Relaxed structures: P6422 TaSi2(10-10) on Pm-3m YZn(100)

5 cells of TaSi2(10-10) on 12 of YZn(100), with [1-21-3] along [012]; the film is strained by +0.0% and −3.0% in the plane and +0.9% along its normal. The learned potential PET-MAD placed the film on the substrate, for up to three pairs of terminations. DFT then relaxed up to 6 Å on each side of the interface, with the rest of the substrate held and the rest of the film rigid, and the same atoms of each slab alone.

The interface (90 Si, 45 Ta, 48 Y and 48 Zn atoms), relaxed in r2SCAN+rVV10:
231
Lattice="3.5529 7.1059 0 -17.7647 7.1059 0 0 0 38.4" pbc="T T F"
Zn -1.776 1.773 6.52
Zn -12.434 5.325 6.52
Zn -8.881 5.325 6.52
Zn -5.329 5.325 6.52
Zn -1.776 5.325 6.52
Zn 1.777 5.325 6.52
Zn -15.987 8.878 6.52
Zn -12.434 8.878 6.52
Zn -8.881 8.878 6.52
Zn -5.329 8.878 6.52
Zn -1.776 8.879 6.52
Zn -12.434 12.431 6.52
Y -7.108 3.548 8.123
Y -3.555 3.548 8.123
Y -0.002 3.548 8.123
Y -14.214 7.101 8.123
Y -10.661 7.101 8.123
Y -7.108 7.101 8.123
Y -3.555 7.101 8.123
Y -0.002 7.101 8.123
Y 3.551 7.101 8.123
Y -14.214 10.654 8.123
Y -10.661 10.654 8.123
Y -7.108 10.654 8.123
Zn -1.774 1.778 9.915
Zn -12.433 5.331 9.915
Zn -8.88 5.331 9.915
Zn -5.327 5.331 9.915
Zn -1.774 5.331 9.915
Zn 1.779 5.331 9.915
Zn -15.986 8.884 9.915
Zn -12.433 8.884 9.915
Zn -8.88 8.884 9.915
Zn -5.327 8.884 9.915
Zn -1.774 8.884 9.915
Zn -12.433 12.437 9.915
Y 0 0 11.678
Y -7.106 3.553 11.678
Y -3.553 3.553 11.678
Y 0 3.553 11.678
Y -14.212 7.106 11.678
Y -10.659 7.106 11.678
Y -7.106 7.106 11.678
Y -3.553 7.106 11.678
Y 0 7.106 11.678
Y -14.212 10.659 11.678
Y -10.659 10.659 11.678
Y -7.106 10.659 11.678
Zn -1.776 1.776 13.455
Zn -12.435 5.329 13.455
Zn -8.882 5.329 13.455
Zn -5.329 5.329 13.455
Zn -1.777 5.329 13.455
Zn 1.776 5.329 13.455
Zn -15.988 8.882 13.455
Zn -12.435 8.882 13.455
Zn -8.882 8.882 13.455
Zn -5.329 8.882 13.455
Zn -1.777 8.882 13.455
Zn -12.435 12.435 13.455
Y -7.147 3.625 15.004
Y -3.517 7.041 15.004
Y -0.059 3.612 15.178
Y -10.591 7.051 15.182
Y 0.18 7.125 15.207
Y -17.665 7.211 15.242
Y -10.76 10.564 15.241
Y -7.29 10.64 15.197
Y -14.235 7.176 15.326
Y -14.189 10.576 15.336
Y -3.434 3.554 15.401
Y -7.223 7.105 15.404
Zn -1.801 8.803 16.454
Zn -5.317 8.983 16.455
Zn 1.858 5.228 16.745
Zn -5.328 5.323 16.714
Zn -12.497 5.428 16.735
Zn -9.005 5.032 17.074
Zn -1.676 5.608 17.055
Zn -12.465 12.437 17.109
Zn -12.107 8.508 17.218
Zn -16.34 9.306 17.262
Zn -1.223 2.451 17.665
Zn -9.464 8.267 17.654
Y -6.685 3.318 18.276
Y -3.99 7.356 18.26
Y 3.22 6.909 18.704
Y -10.344 10.911 18.706
Y -0.097 8.084 18.762
Y -7.029 9.726 18.761
Y -14.648 7.321 18.88
Y -13.756 10.43 18.934
Y -3.396 4.297 19.142
Y -11.094 6.009 19.147
Y -7.298 6.407 19.129
Y 0.41 4.7 19.15
Ta -0.569 2.35 20.478
Ta -10.141 8.37 20.473
Ta -8.318 3.954 20.652
Ta -2.388 6.772 20.652
Ta -12.455 12.472 20.663
Si -5.776 4.142 20.88
Si -4.932 6.599 20.885
Si -3.59 8.908 20.95
Si -13.492 5.572 20.96
Si -12.651 8.137 20.959
Si -15.82 9.679 20.957
Si -14.97 12.233 20.951
Si -2.883 2.53 21.243
Si 0.001 6.631 21.216
Si -7.825 8.187 21.235
Si -7.157 11.189 21.213
Si -1.454 4.539 21.537
Si -9.253 6.184 21.536
Si -17.024 7.523 21.473
Si -11.456 10.302 21.457
Ta -3.864 4.766 22.515
Ta -6.846 5.957 22.515
Ta -14.652 7.394 22.488
Ta 1.864 7.619 22.5
Ta -1.237 8.719 22.473
Ta -5.922 9.108 22.473
Ta -9.024 10.208 22.494
Ta -13.822 10.429 22.494
Ta 0.947 4.506 22.555
Ta -11.652 6.215 22.558
Si -0.393 2.507 23.3
Si -8.166 3.952 23.342
Si -2.545 6.769 23.343
Si -10.317 8.216 23.299
Si -12.459 12.464 23.313
Si -2.802 2.564 23.896
Si -5.8 3.822 23.86
Si -0.126 6.711 23.913
Si -4.912 6.899 23.862
Si -7.91 8.158 23.894
Si -12.714 8.282 23.895
Si -15.761 9.544 23.896
Si -7.033 11.117 23.912
Si -10.065 12.409 23.887
Si -14.855 12.524 23.886
Ta -1.45 4.631 24.587
Ta -9.26 6.09 24.587
Ta -17.084 7.483 24.585
Ta -11.392 10.344 24.587
Ta -3.579 8.914 24.673
Si 1.018 4.477 25.231
Si -3.927 4.816 25.208
Si -6.784 5.905 25.21
Si -11.728 6.244 25.232
Si -14.614 7.32 25.214
Si 1.775 7.653 25.227
Si -1.118 8.731 25.231
Si -6.04 9.097 25.23
Si -8.932 10.174 25.226
Si -13.861 10.506 25.215
Si -0.382 2.511 25.889
Si -8.199 3.955 25.904
Si -2.514 6.766 25.904
Si -10.33 8.21 25.888
Si -12.462 12.467 25.892
Ta -2.813 2.634 26.67
Ta -5.767 3.823 26.666
Ta -0.082 6.665 26.666
Ta -4.945 6.898 26.67
Ta -7.899 8.086 26.666
Ta -12.761 8.319 26.67
Ta -15.715 9.508 26.666
Ta -7.076 11.161 26.67
Ta -10.03 12.35 26.666
Ta -14.893 12.582 26.67
Si -1.445 4.65 27.434
Si -9.262 6.071 27.434
Si -17.078 7.492 27.434
Si -3.577 8.914 27.434
Si -11.393 10.335 27.434
Si 0.946 4.567 28.068
Si -3.842 4.737 28.065
Si -6.87 5.988 28.068
Si -11.658 6.158 28.065
Si -14.686 7.409 28.068
Si 1.843 7.579 28.065
Si -1.185 8.83 28.068
Si -5.973 9 28.065
Si -9.002 10.251 28.068
Si -13.79 10.421 28.065
Ta -0.382 2.518 28.718
Ta -8.199 3.939 28.718
Ta -2.514 6.781 28.718
Ta -10.331 8.202 28.718
Ta -12.462 12.466 28.718
Si -2.847 2.716 29.351
Si -5.732 3.74 29.351
Si -0.047 6.582 29.351
Si -4.979 6.98 29.351
Si -7.864 8.003 29.351
Si -12.795 8.401 29.351
Si -15.68 9.425 29.351
Si -7.111 11.243 29.351
Si -9.995 12.267 29.351
Si -14.927 12.664 29.351
Si -1.447 4.647 30.201
Si -9.263 6.068 30.201
Si -17.08 7.49 30.201
Si -3.579 8.911 30.201
Si -11.395 10.332 30.201
Ta 1.033 4.482 30.778
Ta -3.928 4.821 30.775
Ta -6.783 5.903 30.778
Ta -11.744 6.243 30.775
Ta -14.6 7.324 30.778
Ta 1.757 7.664 30.775
Ta -1.099 8.746 30.778
Ta -6.06 9.085 30.775
Ta -8.915 10.167 30.778
Ta -13.876 10.506 30.775
Si -0.38 2.517 31.55
Si -8.196 3.938 31.55
Si -2.512 6.781 31.55
Si -10.328 8.202 31.55
Si -12.46 12.465 31.55
Si -2.693 2.92 31.999
Si -5.875 3.549 32.002
Si -10.51 4.341 31.999
Si -0.191 6.392 32.002
Si -4.825 7.183 31.999
Si -8.007 7.813 32.002
Si -12.641 8.604 31.999
Si -15.823 9.234 32.002
Si -10.139 12.076 32.002
Si -14.773 12.868 31.999

The strained slab of P6422 TaSi2(10-10) alone (90 Si and 45 Ta atoms), relaxed in r2SCAN+rVV10:
135
Lattice="3.5529 7.1059 0 -17.7647 7.1059 0 0 0 25.6" pbc="T T F"
Ta -0.392 2.528 7.106
Ta -8.208 3.949 7.106
Ta -2.523 6.791 7.106
Ta -10.34 8.212 7.106
Ta -12.472 12.476 7.106
Si -2.831 2.466 7.411
Si -5.769 4.02 7.407
Si -13.585 5.442 7.407
Si -4.963 6.73 7.411
Si -0.084 6.862 7.407
Si -12.78 8.151 7.411
Si -7.9 8.285 7.407
Si -15.717 9.706 7.407
Si -7.095 10.993 7.411
Si -14.911 12.414 7.411
Si -1.458 4.66 8.109
Si -9.274 6.081 8.109
Si -17.091 7.502 8.109
Si -3.59 8.923 8.109
Si -11.406 10.344 8.109
Ta 0.953 4.562 8.931
Ta -3.87 4.762 8.931
Ta -6.863 5.983 8.931
Ta -11.686 6.184 8.931
Ta -14.68 7.404 8.931
Ta 1.815 7.605 8.93
Ta -1.179 8.825 8.931
Ta -6.002 9.026 8.931
Ta -8.995 10.246 8.931
Ta -13.818 10.447 8.931
Si -0.391 2.53 9.738
Si -8.208 3.951 9.738
Si -2.523 6.793 9.738
Si -10.339 8.214 9.738
Si -12.471 12.478 9.738
Si -2.779 2.59 10.316
Si -5.822 3.89 10.315
Si -0.137 6.733 10.315
Si -4.911 6.854 10.316
Si -7.953 8.154 10.315
Si -12.727 8.275 10.316
Si -15.77 9.575 10.315
Si -7.043 11.117 10.316
Si -10.085 12.417 10.315
Si -14.859 12.538 10.316
Ta -1.457 4.661 11.008
Ta -9.274 6.082 11.008
Ta -17.09 7.503 11.008
Ta -3.589 8.925 11.008
Ta -11.406 10.346 11.008
Si 1.008 4.488 11.644
Si -3.923 4.834 11.644
Si -6.808 5.909 11.644
Si -11.739 6.255 11.644
Si -14.625 7.33 11.644
Si 1.762 7.676 11.644
Si -1.123 8.751 11.644
Si -6.055 9.097 11.644
Si -8.94 10.173 11.644
Si -13.871 10.519 11.644
Si -0.392 2.529 12.332
Si -8.208 3.95 12.332
Si -2.524 6.793 12.332
Si -10.34 8.214 12.332
Si -12.472 12.477 12.332
Ta -2.823 2.645 13.088
Ta -5.777 3.833 13.085
Ta -0.092 6.676 13.085
Ta -4.955 6.908 13.088
Ta -7.909 8.097 13.085
Ta -12.771 8.329 13.088
Ta -15.725 9.518 13.085
Ta -7.086 11.172 13.088
Ta -10.04 12.36 13.085
Ta -14.903 12.593 13.088
Si -1.455 4.661 13.853
Si -9.272 6.082 13.853
Si -17.088 7.503 13.853
Si -3.587 8.924 13.853
Si -11.403 10.345 13.853
Si 0.936 4.577 14.487
Si -3.851 4.747 14.483
Si -6.88 5.998 14.487
Si -11.668 6.168 14.483
Si -14.696 7.419 14.487
Si 1.833 7.589 14.483
Si -1.195 8.841 14.487
Si -5.983 9.011 14.483
Si -9.012 10.262 14.487
Si -13.8 10.432 14.483
Ta -0.392 2.528 15.137
Ta -8.209 3.949 15.137
Ta -2.524 6.792 15.137
Ta -10.34 8.213 15.137
Ta -12.472 12.476 15.137
Si -2.857 2.727 15.77
Si -5.742 3.75 15.77
Si -0.057 6.593 15.77
Si -4.989 6.99 15.77
Si -7.873 8.014 15.77
Si -12.805 8.411 15.77
Si -15.69 9.435 15.77
Si -7.121 11.254 15.77
Si -10.005 12.277 15.77
Si -14.937 12.675 15.77
Si -1.457 4.658 16.62
Si -9.273 6.079 16.62
Si -17.09 7.5 16.62
Si -3.588 8.921 16.62
Si -11.405 10.342 16.62
Ta 1.023 4.493 17.197
Ta -3.938 4.832 17.194
Ta -6.793 5.914 17.197
Ta -11.754 6.253 17.194
Ta -14.61 7.335 17.197
Ta 1.747 7.674 17.194
Ta -1.108 8.756 17.197
Ta -6.07 9.096 17.194
Ta -8.925 10.177 17.197
Ta -13.886 10.517 17.194
Si -0.39 2.528 17.969
Si -8.206 3.949 17.969
Si -2.522 6.791 17.969
Si -10.338 8.213 17.969
Si -12.47 12.476 17.969
Si -2.703 2.93 18.417
Si -5.885 3.56 18.421
Si -10.52 4.351 18.417
Si -0.201 6.402 18.421
Si -4.835 7.194 18.417
Si -8.017 7.824 18.421
Si -12.651 8.615 18.417
Si -15.833 9.245 18.421
Si -10.149 12.087 18.421
Si -14.783 12.879 18.417

The interface (90 Si, 45 Ta, 48 Y and 48 Zn atoms), relaxed in r2SCAN+rVV10:
231
Lattice="3.5529 7.1059 0 -17.7647 7.1059 0 0 0 40.32" pbc="T T F"
Zn -1.776 1.773 7.365
Zn -12.434 5.325 7.365
Zn -8.881 5.325 7.365
Zn -5.329 5.325 7.365
Zn -1.776 5.325 7.365
Zn 1.777 5.325 7.365
Zn -15.987 8.878 7.365
Zn -12.434 8.878 7.365
Zn -8.881 8.878 7.365
Zn -5.329 8.878 7.365
Zn -1.776 8.879 7.365
Zn -12.434 12.431 7.365
Y -7.108 3.548 8.968
Y -3.555 3.548 8.968
Y -0.002 3.548 8.968
Y -14.214 7.101 8.968
Y -10.661 7.101 8.968
Y -7.108 7.101 8.968
Y -3.555 7.101 8.968
Y -0.002 7.101 8.968
Y 3.551 7.101 8.968
Y -14.214 10.654 8.968
Y -10.661 10.654 8.968
Y -7.108 10.654 8.968
Zn -1.774 1.778 10.76
Zn -12.433 5.331 10.76
Zn -8.88 5.331 10.76
Zn -5.327 5.331 10.76
Zn -1.774 5.331 10.76
Zn 1.779 5.331 10.76
Zn -15.986 8.884 10.76
Zn -12.433 8.884 10.76
Zn -8.88 8.884 10.76
Zn -5.327 8.884 10.76
Zn -1.774 8.884 10.76
Zn -12.433 12.437 10.76
Y 0 0 12.523
Y -7.106 3.553 12.523
Y -3.553 3.553 12.523
Y 0 3.553 12.523
Y -14.212 7.106 12.523
Y -10.659 7.106 12.523
Y -7.106 7.106 12.523
Y -3.553 7.106 12.523
Y 0 7.106 12.523
Y -14.212 10.659 12.523
Y -10.659 10.659 12.523
Y -7.106 10.659 12.523
Zn -1.776 1.776 14.3
Zn -12.435 5.329 14.3
Zn -8.882 5.329 14.3
Zn -5.329 5.329 14.3
Zn -1.777 5.329 14.3
Zn 1.776 5.329 14.3
Zn -15.988 8.882 14.3
Zn -12.435 8.882 14.3
Zn -8.882 8.882 14.3
Zn -5.329 8.882 14.3
Zn -1.777 8.882 14.3
Zn -12.435 12.435 14.3
Y -6.996 3.57 16.034
Y -0.12 6.972 15.987
Y -3.66 7.091 16.036
Y 3.467 7.117 16.043
Y -10.571 10.644 16.037
Y -6.98 10.789 15.977
Y -3.482 3.525 16.051
Y 0.046 3.488 16.09
Y -14.233 7.129 16.133
Y -7.182 7.136 16.053
Y -10.714 7.175 16.085
Y -14.199 10.628 16.108
Zn -12.442 12.408 17.531
Zn -1.771 8.767 17.604
Zn -5.339 8.993 17.605
Zn -2.107 1.496 17.686
Zn -8.842 5.368 17.749
Zn -8.549 9.185 17.689
Zn -5.32 5.335 17.846
Zn -1.824 5.295 17.755
Zn 1.757 5.282 17.79
Zn -12.397 5.351 17.785
Zn -15.977 8.805 17.845
Zn -12.456 8.995 17.853
Y -10.001 7.609 19.433
Y -0.662 3.053 19.456
Y -7.274 3.566 19.535
Y -3.954 3.327 19.573
Y -3.377 7.107 19.561
Y -6.721 7.319 19.573
Y -10.955 10.985 19.614
Y -13.874 13.88 19.609
Y 0.16 6.754 19.77
Y -7.231 11.01 19.766
Y -13.235 7.137 20.084
Y -15.146 10.612 20.082
Si -1.141 1.115 21.519
Si -2.909 5.14 21.466
Si -7.607 5.467 21.519
Si -1.716 8.395 21.504
Si -5.326 9.343 21.486
Si -9.462 9.512 21.511
Si -15.447 6.59 21.573
Si -12.93 11.134 21.581
Si 0.301 4.167 21.685
Si -10.904 6.466 21.678
Si 1.487 6.122 22.285
Si -14.186 8.871 22.267
Si -8.537 11.613 22.289
Si -4.256 3.281 22.42
Si -6.34 7.374 22.421
Ta -6.738 3.235 22.917
Ta -9.594 4.466 22.949
Ta -3.857 7.389 22.918
Ta -11.705 8.768 22.87
Ta -16.666 8.967 22.872
Ta -1.783 3.161 22.978
Ta -1.005 6.167 22.957
Ta -8.82 7.466 22.977
Ta -10.921 11.746 23.023
Ta -13.896 13.097 23.022
Si -5.305 5.319 23.638
Si -13.101 6.725 23.666
Si 0.394 8.194 23.704
Si -7.444 9.545 23.706
Si -15.269 11.012 23.668
Si -0.783 1.026 24.366
Si 0.139 3.967 24.374
Si -7.676 5.347 24.366
Si -2.928 5.284 24.362
Si -10.745 6.663 24.369
Si -15.478 6.778 24.359
Si -1.987 8.234 24.375
Si -5.062 9.502 24.37
Si -9.82 9.602 24.364
Si -12.892 10.958 24.359
Ta -14.185 8.868 25.007
Ta -4.227 3.196 25.083
Ta 1.45 6.046 25.053
Ta -6.377 7.436 25.084
Ta -8.502 11.69 25.051
Si -1.772 3.023 25.683
Si -6.695 3.344 25.665
Si -9.597 4.424 25.677
Si -1.006 6.204 25.679
Si -3.908 7.287 25.665
Si -8.833 7.608 25.681
Si -11.73 8.694 25.654
Si -16.639 9.041 25.654
Si -10.959 11.871 25.682
Si -13.857 12.971 25.683
Si -5.302 5.316 26.328
Si -13.12 6.735 26.319
Si 0.382 8.166 26.329
Si -7.435 9.57 26.328
Si -15.25 11.001 26.319
Ta -0.739 0.935 27.112
Ta 0.083 4.01 27.115
Ta -2.871 5.198 27.112
Ta -7.734 5.431 27.115
Ta -10.687 6.62 27.112
Ta -15.55 6.852 27.115
Ta -2.049 8.273 27.115
Ta -5.003 9.462 27.112
Ta -9.865 9.694 27.115
Ta -12.819 10.883 27.112
Si -4.235 3.184 27.875
Si 1.449 6.027 27.875
Si -6.367 7.448 27.875
Si -14.184 8.869 27.875
Si -8.499 11.711 27.875
Si -1.83 3.124 28.528
Si -6.643 3.245 28.527
Si -9.647 4.545 28.528
Si -0.959 6.087 28.527
Si -3.962 7.388 28.528
Si -8.775 7.509 28.527
Si -11.779 8.809 28.528
Si -16.591 8.93 28.527
Si -10.907 11.772 28.527
Si -13.91 13.072 28.528
Ta -5.303 5.315 29.146
Ta -13.12 6.736 29.146
Ta 0.381 8.157 29.146
Ta -7.435 9.578 29.146
Ta -15.251 10.999 29.146
Si -0.734 0.904 29.872
Si 0.077 4.038 29.874
Si -2.866 5.167 29.872
Si -7.74 5.459 29.874
Si -10.682 6.588 29.872
Si -15.556 6.881 29.874
Si -2.055 8.302 29.874
Si -4.998 9.431 29.872
Si -9.871 9.723 29.874
Si -12.814 10.852 29.872
Si -4.236 3.183 30.42
Si 1.448 6.026 30.42
Si -6.368 7.447 30.42
Si -14.184 8.868 30.42
Si -8.5 11.71 30.42
Ta -1.835 3.074 31.244
Ta -6.639 3.291 31.241
Ta -9.651 4.496 31.244
Ta -0.955 6.133 31.241
Ta -3.966 7.338 31.244
Ta -8.771 7.555 31.241
Ta -11.783 8.759 31.244
Ta -16.588 8.976 31.241
Ta -10.903 11.818 31.241
Ta -13.915 13.023 31.244
Si -5.301 5.311 32.083
Si -13.117 6.732 32.083
Si 0.384 8.153 32.083
Si -7.433 9.575 32.083
Si -15.249 10.996 32.083
Si -0.636 0.907 32.744
Si -0.01 4.035 32.739
Si -2.768 5.171 32.744
Si -7.826 5.457 32.739
Si -10.585 6.592 32.744
Si -15.643 6.878 32.739
Si -2.142 8.299 32.739
Si -4.9 9.434 32.744
Si -9.958 9.72 32.739
Si -12.716 10.855 32.744
Ta -4.233 3.183 33.031
Ta 1.451 6.025 33.031
Ta -6.365 7.447 33.031
Ta -14.182 8.868 33.031
Ta -8.497 11.71 33.031

The strained slab of P6422 TaSi2(10-10) alone (90 Si and 45 Ta atoms), relaxed in r2SCAN+rVV10:
135
Lattice="3.5529 7.1059 0 -17.7647 7.1059 0 0 0 25.6" pbc="T T F"
Si -1.038 0.972 7.094
Si 0.382 3.971 7.095
Si -3.17 5.236 7.095
Si -7.434 5.392 7.095
Si -10.987 6.657 7.095
Si -15.251 6.813 7.095
Si -1.75 8.234 7.095
Si -5.302 9.499 7.095
Si -9.566 9.655 7.095
Si -13.118 10.92 7.095
Si -4.237 3.182 7.65
Si 1.448 6.025 7.65
Si -6.369 7.446 7.65
Si -14.185 8.867 7.65
Si -8.501 11.709 7.65
Ta -1.8 3.146 8.361
Ta -6.674 3.217 8.361
Ta -9.617 4.567 8.361
Ta -0.989 6.06 8.361
Ta -3.932 7.41 8.361
Ta -8.806 7.481 8.361
Ta -11.748 8.831 8.361
Ta -16.622 8.902 8.361
Ta -10.937 11.745 8.361
Ta -13.88 13.094 8.361
Si -5.303 5.314 9.012
Si -13.119 6.735 9.012
Si 0.382 8.156 9.012
Si -7.435 9.577 9.012
Si -15.251 10.998 9.012
Si -0.805 0.998 9.761
Si 0.146 3.945 9.762
Si -2.937 5.261 9.761
Si -7.67 5.366 9.762
Si -10.753 6.682 9.761
Si -15.487 6.787 9.762
Si -1.986 8.208 9.762
Si -5.068 9.525 9.761
Si -9.802 9.629 9.762
Si -12.885 10.946 9.761
Ta -4.237 3.182 10.448
Ta 1.447 6.024 10.448
Ta -6.369 7.445 10.448
Ta -14.186 8.867 10.448
Ta -8.501 11.709 10.448
Si -1.785 3.012 11.069
Si -6.689 3.35 11.069
Si -9.601 4.434 11.069
Si -1.005 6.193 11.069
Si -3.917 7.276 11.069
Si -8.821 7.614 11.069
Si -11.733 8.697 11.069
Si -16.637 9.035 11.069
Si -10.953 11.877 11.069
Si -13.865 12.961 11.069
Si -5.304 5.314 11.723
Si -13.12 6.735 11.723
Si 0.381 8.156 11.723
Si -7.435 9.577 11.723
Si -15.252 10.998 11.723
Ta -0.74 0.933 12.511
Ta 0.082 4.008 12.514
Ta -2.872 5.196 12.511
Ta -7.735 5.429 12.514
Ta -10.689 6.618 12.511
Ta -15.551 6.85 12.514
Ta -2.05 8.271 12.514
Ta -5.004 9.46 12.511
Ta -9.866 9.693 12.514
Ta -12.82 10.881 12.511
Si -4.237 3.183 13.274
Si 1.448 6.025 13.274
Si -6.368 7.446 13.274
Si -14.185 8.867 13.274
Si -8.5 11.71 13.274
Si -1.832 3.122 13.927
Si -6.644 3.243 13.926
Si -9.648 4.544 13.927
Si -0.96 6.086 13.926
Si -3.963 7.386 13.927
Si -8.776 7.507 13.926
Si -11.78 8.807 13.927
Si -16.593 8.928 13.926
Si -10.908 11.77 13.926
Si -13.912 13.071 13.927
Ta -5.304 5.313 14.545
Ta -13.121 6.734 14.545
Ta 0.38 8.155 14.545
Ta -7.436 9.576 14.545
Ta -15.253 10.998 14.545
Si -0.735 0.902 15.271
Si 0.076 4.037 15.273
Si -2.867 5.166 15.271
Si -7.741 5.458 15.273
Si -10.683 6.587 15.271
Si -15.557 6.879 15.273
Si -2.056 8.3 15.273
Si -4.999 9.429 15.271
Si -9.873 9.721 15.273
Si -12.815 10.85 15.271
Si -4.237 3.182 15.819
Si 1.447 6.024 15.819
Si -6.369 7.445 15.819
Si -14.185 8.866 15.819
Si -8.501 11.709 15.819
Ta -1.836 3.073 16.643
Ta -6.641 3.289 16.64
Ta -9.652 4.494 16.643
Ta -0.956 6.132 16.64
Ta -3.968 7.336 16.643
Ta -8.772 7.553 16.64
Ta -11.784 8.757 16.643
Ta -16.589 8.974 16.64
Ta -10.904 11.816 16.64
Ta -13.916 13.021 16.643
Si -5.302 5.309 17.482
Si -13.118 6.731 17.482
Si 0.383 8.152 17.482
Si -7.434 9.573 17.482
Si -15.25 10.994 17.482
Si -0.638 0.905 18.143
Si -0.011 4.034 18.138
Si -2.769 5.169 18.143
Si -7.827 5.455 18.138
Si -10.586 6.59 18.143
Si -15.644 6.876 18.138
Si -2.143 8.297 18.138
Si -4.901 9.432 18.143
Si -9.959 9.718 18.138
Si -12.717 10.854 18.143
Ta -4.234 3.181 18.43
Ta 1.45 6.023 18.43
Ta -6.366 7.445 18.43
Ta -14.183 8.866 18.43
Ta -8.498 11.708 18.43
